Relaxed surfaces of IrSi (Pnma)

Miller indices refer to the conventional cell with roughly a = 5.6 Å, b = 3.2 Å, c = 6.3 Å. A slab's termination, or an adsorbate's site, needn't be the most stable one. Unless it was free, the lattice is the bulk crystal's, which may come from another functional.

A (011) slab (12 Ir and 12 Si atoms), relaxed in r2SCAN:
24
Lattice="5.541 0 0 0 7.0646 0 0 0 21.8995" pbc="T T F"
Si 3.776 0.852 7.425
Si 4.535 4.385 7.425
Ir 0.036 2.348 7.991
Ir 2.735 5.881 7.991
Ir 2.844 2.881 8.225
Ir 5.467 6.413 8.225
Si 1.705 0.824 8.879
Si 1.066 4.356 8.879
Si 4.526 2.796 10.057
Si 3.786 6.328 10.057
Ir 5.523 0.779 10.901
Ir 2.789 4.311 10.901
Ir 2.753 1.258 10.998
Ir 0.018 4.79 10.998
Si 1.015 2.773 11.842
Si 1.755 6.305 11.842
Si 4.475 1.213 13.02
Si 3.836 4.745 13.02
Ir 2.697 2.688 13.674
Ir 0.074 6.22 13.674
Ir 5.505 3.22 13.909
Ir 2.806 6.753 13.909
Si 1.006 1.184 14.475
Si 1.765 4.716 14.475

A (011) slab with H2O added as an adsorbate (2 H, 24 Ir, 1 O and 24 Si atoms), relaxed in r2SCAN with the first 24 atoms held:
51
Lattice="5.541 7.0646 0 -5.541 7.0646 0 0 0 21.8995" pbc="T T F"
Si -1.006 4.385 6.175
Si -1.765 7.917 6.175
Si 3.776 7.917 6.175
Si -1.006 11.449 6.175
Ir 0.036 2.348 6.741
Ir -2.806 5.881 6.741
Ir 2.735 5.881 6.741
Ir 0.036 9.413 6.741
Ir -0.074 6.413 6.975
Ir -2.697 9.946 6.975
Ir 2.844 9.946 6.975
Ir -0.074 13.478 6.975
Si 1.066 4.356 7.629
Si -3.836 7.888 7.629
Si 1.705 7.888 7.629
Si 1.066 11.421 7.629
Si -1.015 2.796 8.807
Si -1.755 6.328 8.807
Si 3.786 6.328 8.807
Si -1.015 9.861 8.807
Ir -0.018 0.779 9.651
Ir -2.753 4.311 9.651
Ir 2.789 4.311 9.651
Ir -0.018 7.844 9.651
Ir 0.014 4.797 9.75
Ir -2.787 8.326 9.732
Ir 2.756 8.328 9.744
Ir 0.018 11.859 9.756
Si 1.014 2.775 10.566
Si -3.789 6.315 10.592
Si 1.747 6.311 10.577
Si 1.015 9.841 10.583
Si -1.701 4.789 11.771
Si -1.051 8.3 11.769
Si 4.491 8.312 11.77
Si -1.708 11.848 11.782
Ir 0.085 6.255 12.433
Ir -2.835 9.773 12.361
Ir 2.703 9.79 12.396
Ir 0.072 13.324 12.447
Ir -0.024 3.275 12.624
Ir 2.812 6.798 12.618
Ir -2.733 6.787 12.651
Ir -0.033 10.319 12.654
Si -4.525 8.304 13.223
Si 1.014 8.284 13.233
Si 1.767 11.812 13.214
Si 1.766 4.749 13.262
H 2.834 3.713 15.068
O 2.349 4.564 15.112
H 3.019 5.263 15.227

A (011) slab with NH3 added as an adsorbate (3 H, 24 Ir, 1 N and 24 Si atoms), relaxed in r2SCAN with the first 24 atoms held:
52
Lattice="5.541 7.0646 0 -5.541 7.0646 0 0 0 21.8995" pbc="T T F"
Si -1.006 4.385 6.175
Si -1.765 7.917 6.175
Si 3.776 7.917 6.175
Si -1.006 11.449 6.175
Ir 0.036 2.348 6.741
Ir -2.806 5.881 6.741
Ir 2.735 5.881 6.741
Ir 0.036 9.413 6.741
Ir -0.074 6.413 6.975
Ir -2.697 9.946 6.975
Ir 2.844 9.946 6.975
Ir -0.074 13.478 6.975
Si 1.066 4.356 7.629
Si -3.836 7.888 7.629
Si 1.705 7.888 7.629
Si 1.066 11.421 7.629
Si -1.015 2.796 8.807
Si -1.755 6.328 8.807
Si 3.786 6.328 8.807
Si -1.015 9.861 8.807
Ir -0.018 0.779 9.651
Ir -2.753 4.311 9.651
Ir 2.789 4.311 9.651
Ir -0.018 7.844 9.651
Ir -2.785 8.329 9.743
Ir 2.756 8.325 9.73
Ir 0.017 4.795 9.753
Ir 0.013 11.859 9.754
Si 1.013 2.778 10.583
Si -3.795 6.31 10.577
Si 1.751 6.315 10.591
Si 1.021 9.837 10.563
Si -1.714 4.787 11.791
Si -1.054 8.317 11.768
Si 4.484 8.302 11.769
Si -1.706 11.86 11.769
Ir 0.07 6.266 12.435
Ir -2.844 9.794 12.389
Ir 2.698 9.779 12.355
Ir 0.083 13.325 12.424
Ir -2.73 6.802 12.608
Ir -0.033 10.346 12.61
Ir -0.04 3.254 12.65
Ir 2.804 6.788 12.651
Si 1.759 4.75 13.209
Si -4.532 8.283 13.234
Si 1.011 8.313 13.224
Si 1.762 11.813 13.281
N -3.428 4.664 15.187
H -2.417 4.706 15.309
H 1.769 10.854 15.577
H -3.855 5.453 15.667

A (011) slab with NH3 added as an adsorbate (3 H, 24 Ir, 1 N and 24 Si atoms), relaxed in r2SCAN with the first 24 atoms held:
52
Lattice="5.541 7.0646 0 -5.541 7.0646 0 0 0 21.8995" pbc="T T F"
Si -1.006 4.385 6.175
Si -1.765 7.917 6.175
Si 3.776 7.917 6.175
Si -1.006 11.449 6.175
Ir 0.036 2.348 6.741
Ir -2.806 5.881 6.741
Ir 2.735 5.881 6.741
Ir 0.036 9.413 6.741
Ir -0.074 6.413 6.975
Ir -2.697 9.946 6.975
Ir 2.844 9.946 6.975
Ir -0.074 13.478 6.975
Si 1.066 4.356 7.629
Si -3.836 7.888 7.629
Si 1.705 7.888 7.629
Si 1.066 11.421 7.629
Si -1.015 2.796 8.807
Si -1.755 6.328 8.807
Si 3.786 6.328 8.807
Si -1.015 9.861 8.807
Ir -0.018 0.779 9.651
Ir -2.753 4.311 9.651
Ir 2.789 4.311 9.651
Ir -0.018 7.844 9.651
Ir 0.021 4.787 9.749
Ir -2.784 8.326 9.745
Ir 0.018 11.87 9.729
Ir 2.743 8.334 9.762
Si 1.021 2.768 10.581
Si -3.771 6.302 10.571
Si 1.77 6.308 10.583
Si 0.976 9.862 10.676
Si -1.659 11.767 11.747
Si -1.701 4.736 11.758
Si -1.032 8.302 11.776
Si 4.468 8.28 11.753
Ir 0.09 6.223 12.4
Ir -2.838 9.737 12.431
Ir 0.087 13.278 12.381
Ir 2.703 9.74 12.475
Ir -0.032 3.215 12.648
Ir -2.719 6.765 12.637
Ir 2.838 6.725 12.664
Ir -0.031 10.255 12.893
Si 1.772 4.703 13.19
Si -4.537 8.236 13.224
Si 1.798 11.793 13.211
Si 1.055 8.2 13.252
H -1.119 11.777 14.929
N -0.802 10.812 14.972
H -1.603 10.222 15.17
H -0.122 10.721 15.718
